Relaxed structures from a DFT study of CH3CH2CH2 adsorbed on Si-terminated NiSi2(111)

They can include metastable forms and reference structures, such as a clean host or a free molecule. Learned potentials proposed many of the starting structures, and made any amorphous part.

A slab (C3H7Ni36Si72), relaxed in rev-vdW-DF2 with the first 54 atoms held:
118
Lattice="11.5344 0 0 -5.7672 9.9891 0 0 0 27.5" pbc="T T F"
Si 0 2.22 6
Si 3.845 2.22 6
Si 7.69 2.22 6
Si -1.922 5.55 6
Si 1.922 5.55 6
Si 5.767 5.55 6
Si -3.845 8.879 6
Si 0 8.879 6
Si 3.845 8.879 6
Ni 1.922 1.11 6.785
Ni 5.767 1.11 6.785
Ni 9.612 1.11 6.785
Ni 0 4.44 6.785
Ni 3.845 4.44 6.785
Ni 7.69 4.44 6.785
Ni -1.922 7.769 6.785
Ni 1.922 7.769 6.785
Ni 5.767 7.769 6.785
Si 0 0 7.57
Si 3.845 0 7.57
Si 7.69 0 7.57
Si -1.922 3.33 7.57
Si 1.922 3.33 7.57
Si 5.767 3.33 7.57
Si -3.845 6.659 7.57
Si 0 6.659 7.57
Si 3.845 6.659 7.57
Si 1.922 1.11 9.139
Si 5.767 1.11 9.139
Si 9.612 1.11 9.139
Si 0 4.44 9.139
Si 3.845 4.44 9.139
Si 7.69 4.44 9.139
Si -1.922 7.769 9.139
Si 1.922 7.769 9.139
Si 5.767 7.769 9.139
Ni 0 0 9.924
Ni 3.845 0 9.924
Ni 7.69 0 9.924
Ni -1.922 3.33 9.924
Ni 1.922 3.33 9.924
Ni 5.767 3.33 9.924
Ni -3.845 6.659 9.924
Ni 0 6.659 9.924
Ni 3.845 6.659 9.924
Si 0 2.22 10.709
Si 3.845 2.22 10.709
Si 7.69 2.22 10.709
Si -1.922 5.55 10.709
Si 1.922 5.55 10.709
Si 5.767 5.55 10.709
Si -3.845 8.879 10.709
Si 0 8.879 10.709
Si 3.845 8.879 10.709
Si -1.889 3.312 12.273
Si 1.956 3.311 12.277
Si 5.8 3.312 12.273
Si -3.811 6.641 12.278
Si 0.032 6.638 12.273
Si 3.879 6.638 12.273
Si -5.732 9.97 12.274
Si -1.891 9.969 12.274
Si 1.956 9.967 12.263
Ni 0.032 2.198 13.061
Ni 3.885 2.198 13.061
Ni 7.725 2.189 13.053
Ni -1.887 5.528 13.067
Ni 1.958 5.533 13.063
Ni 5.804 5.528 13.068
Ni -3.809 8.858 13.069
Ni 0.041 8.861 13.056
Ni 3.876 8.86 13.056
Si 7.728 4.41 13.829
Si -1.881 7.748 13.837
Si 5.802 7.748 13.836
Si 1.961 1.091 13.853
Si 5.806 1.086 13.853
Si 9.649 1.086 13.852
Si 0.04 4.417 13.853
Si 3.881 4.417 13.855
Si 1.961 7.749 13.854
Si 0.05 2.187 15.444
Si 3.907 2.188 15.445
Si 7.745 2.183 15.429
Si 1.979 5.524 15.447
Si 0.056 8.846 15.433
Si 3.899 8.847 15.433
Si -1.867 5.518 15.467
Si 5.825 5.518 15.469
Si -3.788 8.851 15.472
Ni 7.746 4.389 16.108
Ni -1.857 7.744 16.121
Ni 5.813 7.745 16.12
Ni 1.979 1.09 16.159
Ni 5.826 1.075 16.162
Ni 9.665 1.075 16.162
Ni 0.062 4.406 16.16
Ni 3.896 4.406 16.162
Ni 1.978 7.74 16.165
Si -1.88 3.302 16.889
Si 1.978 3.3 16.871
Si 5.835 3.303 16.89
Si -3.788 6.618 16.925
Si 0.043 6.636 16.893
Si 3.912 6.637 16.894
Si -5.713 9.948 16.888
Si -1.867 9.947 16.888
Si 1.978 9.958 16.863
C 7.735 6.517 18.826
H -2.916 5.907 19.097
H 6.844 5.915 19.089
H -4.675 8.443 19.28
H -2.908 8.433 19.29
C -3.796 7.845 19.581
C -3.806 7.651 21.098
H -2.923 7.084 21.429
H 6.834 7.094 21.419
H -3.804 8.618 21.622

A slab (C3H7Ni36Si72), relaxed in rev-vdW-DF2 with the first 54 atoms held:
118
Lattice="11.5344 0 0 -5.7672 9.9891 0 0 0 27.5" pbc="T T F"
Si 0 2.22 6
Si 3.845 2.22 6
Si 7.69 2.22 6
Si -1.922 5.55 6
Si 1.922 5.55 6
Si 5.767 5.55 6
Si -3.845 8.879 6
Si 0 8.879 6
Si 3.845 8.879 6
Ni 1.922 1.11 6.785
Ni 5.767 1.11 6.785
Ni 9.612 1.11 6.785
Ni 0 4.44 6.785
Ni 3.845 4.44 6.785
Ni 7.69 4.44 6.785
Ni -1.922 7.769 6.785
Ni 1.922 7.769 6.785
Ni 5.767 7.769 6.785
Si 0 0 7.57
Si 3.845 0 7.57
Si 7.69 0 7.57
Si -1.922 3.33 7.57
Si 1.922 3.33 7.57
Si 5.767 3.33 7.57
Si -3.845 6.659 7.57
Si 0 6.659 7.57
Si 3.845 6.659 7.57
Si 1.922 1.11 9.139
Si 5.767 1.11 9.139
Si 9.612 1.11 9.139
Si 0 4.44 9.139
Si 3.845 4.44 9.139
Si 7.69 4.44 9.139
Si -1.922 7.769 9.139
Si 1.922 7.769 9.139
Si 5.767 7.769 9.139
Ni 0 0 9.924
Ni 3.845 0 9.924
Ni 7.69 0 9.924
Ni -1.922 3.33 9.924
Ni 1.922 3.33 9.924
Ni 5.767 3.33 9.924
Ni -3.845 6.659 9.924
Ni 0 6.659 9.924
Ni 3.845 6.659 9.924
Si 0 2.22 10.709
Si 3.845 2.22 10.709
Si 7.69 2.22 10.709
Si -1.922 5.55 10.709
Si 1.922 5.55 10.709
Si 5.767 5.55 10.709
Si -3.845 8.879 10.709
Si 0 8.879 10.709
Si 3.845 8.879 10.709
Si -1.888 3.312 12.273
Si 1.955 3.311 12.273
Si 5.801 3.31 12.277
Si -3.81 6.638 12.274
Si 0.034 6.641 12.278
Si 3.877 6.638 12.273
Si -5.734 9.966 12.263
Si -1.887 9.97 12.274
Si 1.954 9.969 12.274
Ni 0.036 2.188 13.054
Ni 3.876 2.198 13.061
Ni 7.73 2.198 13.06
Ni -1.885 5.529 13.069
Ni 1.958 5.528 13.068
Ni 5.803 5.532 13.062
Ni -3.813 8.86 13.056
Ni 0.036 8.858 13.067
Ni 3.885 8.86 13.057
Si 0.039 4.41 13.83
Si -1.886 7.748 13.837
Si 1.963 7.748 13.84
Si 1.96 1.085 13.852
Si 5.806 1.091 13.851
Si 9.651 1.085 13.853
Si 3.885 4.416 13.853
Si 7.727 4.417 13.854
Si 5.806 7.748 13.853
Si 0.057 2.18 15.43
Si 3.895 2.186 15.444
Si 7.753 2.188 15.444
Si 5.826 5.523 15.445
Si -3.787 8.846 15.433
Si 3.899 8.845 15.435
Si -1.86 5.519 15.471
Si 1.979 5.516 15.467
Si 0.058 8.851 15.471
Ni 0.059 4.386 16.109
Ni -1.871 7.746 16.121
Ni 1.985 7.742 16.127
Ni 1.977 1.073 16.163
Ni 5.824 1.091 16.156
Ni 9.671 1.073 16.163
Ni 3.908 4.405 16.158
Ni 7.744 4.407 16.161
Ni 5.824 7.74 16.163
Si -1.853 3.302 16.89
Si 1.968 3.299 16.889
Si 5.825 3.3 16.87
Si -3.776 6.637 16.891
Si 0.063 6.613 16.935
Si 3.892 6.632 16.887
Si -1.865 9.946 16.891
Si 1.975 9.948 16.887
Si -5.711 9.957 16.864
C -0.035 6.498 18.835
H -1.026 6.048 19.023
H -0.062 8.686 18.958
H 0.711 5.746 19.147
H 2.325 7.887 19.418
C 0.153 7.818 19.61
C 1.555 7.959 20.201
H -0.594 7.872 20.418
H 1.68 8.928 20.706
H 1.75 7.163 20.936

A slab (C3H7Ni36Si72), relaxed in rev-vdW-DF2 with the first 54 atoms held:
118
Lattice="11.5344 0 0 -5.7672 9.9891 0 0 0 27.5" pbc="T T F"
Si 0 2.22 6
Si 3.845 2.22 6
Si 7.69 2.22 6
Si -1.922 5.55 6
Si 1.922 5.55 6
Si 5.767 5.55 6
Si -3.845 8.879 6
Si 0 8.879 6
Si 3.845 8.879 6
Ni 1.922 1.11 6.785
Ni 5.767 1.11 6.785
Ni 9.612 1.11 6.785
Ni 0 4.44 6.785
Ni 3.845 4.44 6.785
Ni 7.69 4.44 6.785
Ni -1.922 7.769 6.785
Ni 1.922 7.769 6.785
Ni 5.767 7.769 6.785
Si 0 0 7.57
Si 3.845 0 7.57
Si 7.69 0 7.57
Si -1.922 3.33 7.57
Si 1.922 3.33 7.57
Si 5.767 3.33 7.57
Si -3.845 6.659 7.57
Si 0 6.659 7.57
Si 3.845 6.659 7.57
Si 1.922 1.11 9.139
Si 5.767 1.11 9.139
Si 9.612 1.11 9.139
Si 0 4.44 9.139
Si 3.845 4.44 9.139
Si 7.69 4.44 9.139
Si -1.922 7.769 9.139
Si 1.922 7.769 9.139
Si 5.767 7.769 9.139
Ni 0 0 9.924
Ni 3.845 0 9.924
Ni 7.69 0 9.924
Ni -1.922 3.33 9.924
Ni 1.922 3.33 9.924
Ni 5.767 3.33 9.924
Ni -3.845 6.659 9.924
Ni 0 6.659 9.924
Ni 3.845 6.659 9.924
Si 0 2.22 10.709
Si 3.845 2.22 10.709
Si 7.69 2.22 10.709
Si -1.922 5.55 10.709
Si 1.922 5.55 10.709
Si 5.767 5.55 10.709
Si -3.845 8.879 10.709
Si 0 8.879 10.709
Si 3.845 8.879 10.709
Si -1.887 3.309 12.273
Si 1.957 3.312 12.278
Si 5.799 3.308 12.273
Si -3.812 6.635 12.264
Si 0.036 6.64 12.275
Si 3.876 6.639 12.275
Si -5.733 9.972 12.273
Si -1.889 9.972 12.273
Si 1.955 9.971 12.277
Ni -3.809 8.847 13.05
Ni 0.038 2.2 13.07
Ni 3.881 2.2 13.069
Ni 7.726 2.204 13.062
Ni -1.89 5.53 13.058
Ni 1.959 5.528 13.069
Ni 5.806 5.527 13.058
Ni 0.032 8.859 13.061
Ni 3.885 8.859 13.057
Si 1.962 1.08 13.826
Si 0.037 4.418 13.844
Si 3.883 4.417 13.85
Si 5.806 7.744 13.846
Si 5.807 1.089 13.854
Si 9.65 1.089 13.853
Si 7.727 4.418 13.854
Si -1.884 7.745 13.851
Si 1.961 7.75 13.85
Si 7.747 2.195 15.445
Si -1.868 5.517 15.436
Si 5.817 5.51 15.434
Si -3.786 8.841 15.425
Si 0.05 8.849 15.444
Si 3.908 8.852 15.438
Si 0.065 2.194 15.473
Si 3.897 2.191 15.473
Si 1.976 5.524 15.473
Ni 1.984 1.057 16.101
Ni 0.047 4.421 16.132
Ni 3.897 4.412 16.142
Ni 5.831 1.079 16.159
Ni 9.667 1.08 16.159
Ni 7.742 4.41 16.165
Ni -1.868 7.735 16.161
Ni 5.828 7.732 16.152
Ni 1.981 7.754 16.154
Si -1.859 3.307 16.894
Si 5.807 3.307 16.897
Si -3.789 6.628 16.861
Si 0.055 6.626 16.89
Si 3.906 6.625 16.875
Si -5.7 9.956 16.88
Si -1.878 9.963 16.889
Si 1.98 9.963 16.869
Si 1.963 3.29 16.964
H 1.284 2.061 18.936
C 1.869 2.995 18.858
H 2.191 5.859 18.937
H 2.901 2.743 19.169
H 0.257 4.333 19.402
C 1.265 4.068 19.768
C 2.113 5.327 19.899
H 3.138 5.089 20.226
H 1.677 6.03 20.623
H 1.118 3.62 20.767
